Relaxed structures from a DFT study of the aqueous equilibrium [Ag(C2H3N3)(H2O)2]⁺ ⇌ [Ag(C2H2N3)(H2O)] + H2O + H⁺; ligand, in any protonation state: 1,2,4-triazole

They can include metastable forms and fragments. Learned potentials proposed many of the starting structures.

A dissolved species (1 Ag, 2 C, 5 H, 3 N and 1 O atoms, charge +1, singlet), relaxed in B3LYP-D4 in a continuum of water:
12
pbc="F F F"
Ag 0.167 -1.501 0.579
C -0.341 0.986 -1.217
N -0.021 0.514 -0.01
C 0.155 1.63 0.761
N -0.04 2.747 0.09
N -0.35 2.318 -1.152
H -0.559 0.409 -2.114
H 0.426 1.601 1.814
O 0.365 -3.558 1.257
H 1.145 -4.007 0.887
H -0.556 2.978 -1.903
H -0.392 -4.115 1.008

A dissolved species (1 Ag, 2 C, 9 H, 3 N and 3 O atoms, charge +1, singlet), relaxed in B3LYP-D4 in a continuum of water:
18
pbc="F F F"
Ag -0.541 0.062 0.473
C 2.487 -0.473 -2.57
N 2.935 0.702 -2.136
C 2.072 1.03 -1.145
N 1.124 0.12 -0.953
N 1.403 -0.832 -1.87
H 2.906 -1.083 -3.369
H 2.127 1.941 -0.552
O -2.783 -0.92 0.303
O -1.661 1.954 1.582
O -0.579 -0.942 2.742
H 0.829 -1.671 -1.956
H -2.904 -1.403 -0.53
H -2.868 -1.599 0.991
H -1.467 2.79 1.13
H -2.621 1.843 1.486
H 0.292 -1.288 2.992
H -0.75 -0.232 3.381

A dissolved species (1 Ag, 2 C, 5 H, 3 N and 1 O atoms, charge +1, singlet), relaxed in B3LYP-D4 in a continuum of water:
12
pbc="F F F"
Ag 0.999 1.032 -1.085
C -0.373 -2.079 1.335
N -1.482 -1.294 1.43
C -1.232 -0.195 0.689
N -0.024 -0.31 0.169
N 0.525 -1.502 0.574
H -0.268 -3.044 1.828
H -1.918 0.638 0.552
O 2.108 2.375 -2.384
H -2.334 -1.494 1.955
H 2.415 3.176 -1.926
H 1.584 2.696 -3.137

A dissolved species (1 Ag, 2 C, 7 H, 3 N and 2 O atoms, charge +1, singlet), relaxed in B3LYP-D4 in a continuum of water:
15
pbc="F F F"
Ag 0.615 -0.811 0.617
C -0.835 1.454 -1.033
N -0.862 0.162 -0.587
C -2.003 -0.332 -1.069
N -2.614 0.63 -1.765
N -1.891 1.77 -1.755
H -0.027 2.151 -0.816
H -2.394 -1.338 -0.934
O 2.475 0.807 1.355
O 1.862 -2.3 1.744
H -3.506 0.574 -2.259
H 3.292 0.541 0.903
H 2.285 1.691 1.005
H 1.368 -3.083 2.039
H 2.235 -1.915 2.554

A dissolved species (1 Ag, 2 C, 7 H, 3 N and 2 O atoms, charge +1, singlet), relaxed in B3LYP-D4 in a continuum of water:
15
pbc="F F F"
Ag 0.299 -0.567 0.997
C 1.577 0.122 -1.834
N 0.469 0.092 -1.034
C -0.508 0.578 -1.801
N 0.007 0.877 -2.995
N 1.328 0.595 -3.038
H 2.563 -0.211 -1.514
H -1.552 0.717 -1.527
O 0.703 -1.483 3.012
O -2.025 -0.156 1.98
H -0.476 1.266 -3.805
H 0.29 -0.969 3.726
H 1.647 -1.516 3.237
H -2.355 0.697 1.655
H -1.967 -0.043 2.942

A dissolved species (1 Ag, 2 C, 5 H, 3 N and 1 O atoms, charge +1, singlet), relaxed in B3LYP-D4 in a continuum of water:
12
pbc="F F F"
Ag -1.463 -0.407 -0.953
C 2.123 1.108 0.554
N 1.837 0.283 1.6
C 0.672 -0.325 1.295
N 0.271 0.114 0.117
N 1.185 1.021 -0.358
H 3.008 1.74 0.504
H 0.162 -1.051 1.924
O -3.276 -0.968 -2.013
H 2.391 0.148 2.447
H -3.805 -0.199 -2.286
H -3.104 -1.465 -2.83

A dissolved species (1 Ag, 2 C, 7 H, 3 N and 2 O atoms, charge +1, singlet), relaxed in B3LYP-D4 in a continuum of water:
15
pbc="F F F"
Ag 0.595 -1.09 -0.236
C -0.669 1.715 0.313
N 0.381 0.912 0.49
C 1.263 1.66 1.218
N 0.81 2.867 1.491
N -0.41 2.88 0.911
H -1.589 1.486 -0.222
H 2.239 1.301 1.54
O 1.339 -3.133 -0.771
O -1.445 -1.703 -1.703
H -1.97 -2.37 -1.233
H 0.617 -3.758 -0.948
H 1.869 -3.549 -0.071
H -2.023 -0.924 -1.736
H -1.009 3.705 0.957

A dissolved species with 12 outer waters (1 Ag, 2 C, 31 H, 3 N and 14 O atoms, charge +1, singlet), relaxed in B3LYP-D4 in a continuum of water:
51
pbc="F F F"
Ag 0.713 -0.299 -0.42
C 1.794 -0.734 -3.374
N 0.959 -0.059 -2.533
C 0.309 0.801 -3.325
N 0.742 0.639 -4.574
N 1.683 -0.331 -4.625
H 2.476 -1.519 -3.054
H -0.447 1.523 -3.015
O 0.938 -0.837 1.694
O -1.6 0.768 0.065
H 0.467 1.128 -5.453
H 1.132 -0.061 2.28
H 1.666 -1.502 1.845
H -1.749 1.426 -0.655
H -1.424 1.313 0.866
O -0.349 4.212 0.057
H 0.605 4.223 -0.115
H -0.464 3.619 0.837
O 1.14 1.213 3.439
H 1.961 1.657 3.7
H 0.779 0.773 4.256
O 2.424 -0.367 -7.371
H 2.287 -0.532 -6.408
H 2.187 -1.2 -7.807
O 0.954 -4.158 3.741
H 0.259 -3.454 3.748
H 1.218 -4.265 4.668
O 2.708 -2.797 2.131
H 3.498 -2.533 2.625
H 2.171 -3.338 2.765
O -0.768 -2.038 3.55
H -1.714 -2.133 3.27
H -0.302 -1.612 2.796
O -3.348 -2.305 2.706
H -3.309 -1.987 1.767
H -3.95 -1.693 3.155
O -0.885 2.458 2.124
H -0.137 2.074 2.648
H -1.528 2.778 2.774
O -1.786 2.799 -1.803
H -2.657 3.215 -1.89
H -1.273 3.393 -1.198
O 0.381 1.519 -7.195
H 0.701 2.406 -7.422
H 1.11 0.907 -7.452
O -0.099 -0.154 5.409
H -0.398 -0.889 4.814
H 0.464 -0.577 6.074
O -3.065 -1.501 0.122
H -3.902 -1.331 -0.334
H -2.574 -0.639 0.098

A dissolved species with 12 outer waters (1 Ag, 2 C, 29 H, 3 N and 13 O atoms, charge +1, singlet), relaxed in B3LYP-D4 in a continuum of water:
48
pbc="F F F"
Ag 0.282 -2.157 1.473
C -0.15 0.16 -0.553
N -0.074 -0.223 0.727
C -0.294 0.921 1.437
N -0.497 1.963 0.656
N -0.402 1.466 -0.597
H -0.03 -0.472 -1.431
H -0.302 0.972 2.524
O 0.644 -4.105 2.268
H 1.319 -4.612 1.737
H -0.527 2.077 -1.446
H -0.171 -4.688 2.262
O 0.357 -7.516 0.858
H 1.143 -6.922 0.832
H 0.16 -7.72 -0.069
O 2.43 -5.678 1.043
H 3.061 -5.836 1.797
H 2.966 -5.377 0.294
O 2.122 -4.349 4.625
H 1.6 -4.789 5.313
H 1.501 -4.226 3.872
O -0.754 3.082 -2.741
H -1.578 3.081 -3.288
H -0.019 3.43 -3.306
O -1.272 5.418 -1.364
H -1.198 5.233 -0.395
H -1.076 4.551 -1.796
O -1.046 4.659 1.272
H -0.259 5.025 1.703
H -0.825 3.71 1.095
O -3.762 5.534 -2.522
H -4.46 5.395 -1.864
H -2.919 5.559 -2.004
O 3.918 -5.95 3.281
H 3.308 -5.431 3.863
H 3.913 -6.849 3.645
O -3.139 3.33 -4.059
H -3.468 4.092 -3.521
H -3.767 2.611 -3.895
O 1.263 4.32 -4.118
H 1.222 5.164 -3.603
H 2.145 3.958 -3.941
O 0.854 6.612 -2.639
H 1.562 6.827 -2.014
H 0.111 6.269 -2.082
O -1.387 -5.81 2.091
H -1.655 -6.199 2.938
H -0.847 -6.509 1.641

A dissolved species with 12 outer waters (1 Ag, 2 C, 33 H, 3 N and 15 O atoms, charge +1, singlet), relaxed in B3LYP-D4 in a continuum of water:
54
pbc="F F F"
Ag 0.384 -1.518 -0.254
C 1.434 -1.007 -3.214
N 0.604 -0.642 -2.196
C -0.031 0.441 -2.654
N 0.405 0.703 -3.884
N 1.335 -0.205 -4.257
H 2.104 -1.863 -3.177
H -0.774 1.033 -2.124
O 1.688 0.281 1.221
O -1.915 0.48 1.042
H 0.137 1.461 -4.549
H 1.077 0.331 1.973
H 2.523 -0.089 1.601
H -1.538 1.21 0.485
H -2.339 -0.162 0.42
O -0.162 -2.738 1.507
H -0.385 -2.075 2.209
H 0.598 -3.265 1.877
O -2.016 4.268 1.699
H -2.591 3.563 2.084
H -2.627 4.957 1.398
O 1.93 -3.921 2.702
H 1.701 -4.72 3.202
H 1.966 -3.197 3.37
O -2.434 -3.784 0.367
H -1.626 -3.516 0.864
H -3.058 -4.092 1.042
O -3.035 -1.319 -0.685
H -3.995 -1.227 -0.776
H -2.894 -2.229 -0.321
O 1.832 -1.598 4.188
H 1.815 -1.509 5.153
H 1.012 -1.169 3.86
O 0.035 2.416 -6.05
H 0.399 3.311 -5.965
H 0.73 1.898 -6.521
O -0.629 -0.609 3.12
H -1.256 -0.605 3.859
H -1.098 -0.152 2.367
O -1.041 2.639 -0.345
H -0.055 2.66 -0.374
H -1.312 3.306 0.327
O 1.714 2.432 -0.438
H 2.191 3.162 -0.017
H 1.779 1.678 0.2
O 3.85 -0.852 2.468
H 3.256 -1.114 3.209
H 4.455 -0.197 2.847
O -3.409 2.089 2.679
H -2.973 1.431 2.082
H -4.346 2.078 2.429
O 1.899 0.545 -6.945
H 2.813 0.846 -7.063
H 1.873 0.155 -6.039

A dissolved species (1 Ag, 2 C, 4 H, 3 N and 1 O atoms, singlet), relaxed in B3LYP-D4 in a continuum of water:
11
pbc="F F F"
Ag 0.058 1.857 0.795
C -0.026 -0.523 -1.201
N -0.088 -0.113 0.068
C -0.26 -1.262 0.789
N -0.306 -2.34 0.033
N -0.156 -1.851 -1.217
H 0.106 0.096 -2.087
H -0.35 -1.287 1.874
O 0.129 3.791 1.529
H -0.151 -2.469 -2.03
H 1.043 4.1 1.447

A dissolved species (1 Ag, 2 C, 4 H, 3 N and 1 O atoms, singlet), relaxed in B3LYP-D4 in a continuum of water:
11
pbc="F F F"
Ag 0.457 -1.355 0.42
C -0.128 2.275 -1.493
N -1.057 2.507 -0.532
C -0.993 1.386 0.201
N -0.085 0.524 -0.28
N 0.48 1.098 -1.384
H 0.107 2.982 -2.291
H -1.595 1.176 1.085
O 1.057 -3.326 1.11
H 0.316 -3.953 1.16
H 1.441 -3.314 2.003

A dissolved species (1 Ag, 2 C, 4 H, 3 N and 1 O atoms, singlet), relaxed in B3LYP-D4 in a continuum of water:
11
pbc="F F F"
Ag -0.647 1.046 -0.409
C 0.633 -1.793 -0.574
N 0.413 -0.658 0.143
C 1.071 -0.905 1.307
N 1.652 -2.095 1.31
N 1.368 -2.669 0.094
H 0.247 -1.955 -1.58
H 1.113 -0.2 2.138
O -1.748 2.818 -1.026
H -1.414 3.634 -0.617
H -2.689 2.778 -0.787

A dissolved species (1 Ag, 2 C, 4 H, 3 N and 1 O atoms, singlet), relaxed in B3LYP-D4 in a continuum of water:
11
pbc="F F F"
Ag 0.197 -1.741 1.358
C 0.659 0.92 -0.157
N 0.144 1.642 -1.176
C -0.91 0.925 -1.656
N -1.047 -0.187 -0.974
N -0.052 -0.184 -0.027
H 1.515 1.212 0.446
H -1.534 1.248 -2.487
O 0.473 -3.314 2.671
H 0.481 2.544 -1.515
H 0.074 -3.064 3.517

A dissolved species (1 Ag, 2 C, 4 H, 3 N and 1 O atoms, singlet), relaxed in B3LYP-D4 in a continuum of water:
11
pbc="F F F"
Ag -0.496 -0.629 1.854
C -0.175 1.07 -0.727
N 0.137 -0.046 -0.066
C 0.963 -0.728 -0.917
N 1.169 -0.09 -2.052
N 0.442 1.04 -1.91
H -0.816 1.88 -0.386
H 1.405 -1.695 -0.685
O -1.04 -1.199 3.768
H 0.409 1.743 -2.65
H -1.997 -1.346 3.771

A dissolved species (1 Ag, 2 C, 4 H, 3 N and 1 O atoms, singlet), relaxed in B3LYP-D4 in a continuum of water:
11
pbc="F F F"
Ag -0.093 -1.457 0.277
C -0.248 2.679 0.026
N 0.511 2.528 -1.089
C 0.664 1.198 -1.15
N 0.04 0.574 -0.14
N -0.556 1.534 0.629
H -0.583 3.646 0.404
H 1.223 0.663 -1.918
O -0.225 -3.594 0.658
H -1.111 -3.874 0.945
H 0.378 -3.896 1.359

A dissolved species with 12 outer waters (1 Ag, 2 C, 28 H, 3 N and 13 O atoms, singlet), relaxed in B3LYP-D4 in a continuum of water:
47
pbc="F F F"
Ag -0.803 0.61 1.537
C -0.398 4.305 -0.327
N -0.726 4.827 0.875
C -0.903 3.736 1.64
N -0.698 2.611 0.952
N -0.37 2.975 -0.324
H -0.178 4.898 -1.215
H -1.18 3.748 2.693
O -0.91 -1.429 2.208
H -1.304 -1.973 1.472
H 0.026 -1.758 2.351
O 0.251 -0.406 -3.073
H 0.416 -0.698 -3.982
H 0.285 -1.218 -2.502
O 1.646 -2.052 2.502
H 1.863 -2.992 2.413
H 1.956 -1.631 1.66
O -3.329 -0.367 -0.606
H -4.162 -0.465 -1.092
H -2.764 0.23 -1.169
O -1.012 7.483 1.564
H -0.885 6.522 1.323
H -0.138 7.782 1.857
O 0.431 -2.414 -1.266
H -0.426 -2.551 -0.8
H 1.012 -1.906 -0.648
O 2.299 -0.933 0.127
H 3.056 -1.331 -0.366
H 2.105 -0.066 -0.31
O -1.979 -2.584 0.053
H -2.551 -3.365 0.08
H -2.549 -1.821 -0.245
O 2.347 -4.076 -2.275
H 1.564 -3.603 -1.9
H 2.366 -4.934 -1.826
O -1.763 1.238 -2.119
H -1.083 0.658 -2.531
H -1.249 1.858 -1.55
O -2.5 -1.317 4.497
H -1.931 -1.407 3.701
H -2.471 -2.189 4.918
O 4.212 -2.258 -1.347
H 3.626 -2.98 -1.683
H 4.888 -2.706 -0.816
O 1.686 1.29 -1.357
H 1.253 0.766 -2.066
H 0.974 1.888 -1.028

A dissolved species with 12 outer waters (1 Ag, 2 C, 28 H, 3 N and 13 O atoms, singlet), relaxed in B3LYP-D4 in a continuum of water:
47
pbc="F F F"
Ag -2.147 1.851 0.148
C -0.004 -0.183 -0.83
N -0.376 0.749 0.078
C 0.68 0.795 0.93
N 1.635 -0.05 0.576
N 1.195 -0.681 -0.559
H -0.613 -0.49 -1.679
H 0.735 1.446 1.801
O -3.967 2.971 0.175
H -3.818 3.933 0.414
H -4.645 2.602 0.804
O -3.852 6.054 -2.107
H -4.178 5.149 -2.34
H -4.582 6.652 -2.327
O 1.117 -2.59 2.46
H 1.134 -1.645 2.23
H 1.166 -3.03 1.578
O 3.078 -1.335 -2.533
H 2.381 -1.145 -1.852
H 2.796 -2.166 -2.946
O 4.045 -4.309 -0.1
H 4.52 -3.461 -0.308
H 4.296 -4.521 0.812
O 1.423 -3.503 -0.147
H 1.433 -2.555 -0.416
H 2.372 -3.79 -0.144
O 4.204 -0.585 1.481
H 3.273 -0.376 1.193
H 4.104 -1.308 2.14
O -3.485 5.555 0.556
H -4.148 6.021 1.088
H -3.64 5.853 -0.378
O 3.743 -2.689 3.316
H 4.142 -3.517 3.009
H 2.792 -2.752 3.053
O 0.072 -4.753 -2.203
H 0.717 -4.876 -2.915
H 0.582 -4.319 -1.477
O -4.594 3.426 -2.495
H -4.471 3.158 -1.556
H -5.537 3.289 -2.676
O 5.137 -1.903 -0.742
H 4.466 -1.677 -1.429
H 4.849 -1.391 0.056
O -5.762 1.863 1.831
H -5.6 2.077 2.764
H -6.672 2.158 1.667

A dissolved species with 12 outer waters (1 Ag, 2 C, 32 H, 3 N and 15 O atoms, singlet), relaxed in B3LYP-D4 in a continuum of water:
53
pbc="F F F"
Ag 1.084 -1.089 -1.188
C 4.102 -0.835 1.625
N 4.848 -1.597 0.795
C 4.042 -1.762 -0.27
N 2.875 -1.139 -0.107
N 2.907 -0.536 1.121
H 4.433 -0.489 2.604
H 4.295 -2.332 -1.163
O -1.581 0.729 0.063
O -0.949 -0.892 -1.916
O 0.173 -0.39 1.876
H -1.319 1.64 -0.231
H -0.888 0.427 0.699
H -1.428 -1.739 -1.705
H -1.293 -0.246 -1.226
H -0.104 -1.329 1.738
H 1.149 -0.371 1.723
O -4.585 -2.189 -0.027
H -5.232 -1.986 -0.72
H -4.402 -1.321 0.419
O 0.101 3.426 1.745
H -0.396 3.413 0.903
H -0.365 2.789 2.335
O -1.015 1.509 3.434
H -0.616 0.747 2.949
H -1.971 1.416 3.301
O -2.201 -3.044 -0.932
H -2.301 -3.888 -1.398
H -3.117 -2.77 -0.65
O -0.878 3.153 -0.928
H -1.515 3.155 -1.683
H 0.003 2.953 -1.331
O -2.57 2.927 -3.09
H -3.48 2.731 -2.821
H -2.234 2.086 -3.491
O 2.434 2.292 0.768
H 1.612 2.632 1.197
H 2.495 1.339 0.998
O -0.605 -2.962 1.341
H -1.107 -3.388 2.052
H -1.182 -3.029 0.544
O 1.657 2.544 -1.825
H 1.693 1.68 -2.263
H 2.01 2.388 -0.909
O 7.407 -2.556 1.173
H 7.313 -3.394 1.649
H 6.471 -2.228 1.047
O -3.991 0.184 1.181
H -3.109 0.443 0.808
H -3.839 0.077 2.133
O -1.473 0.643 -4.158
H -1.307 0.012 -3.418
H -2.052 0.167 -4.772
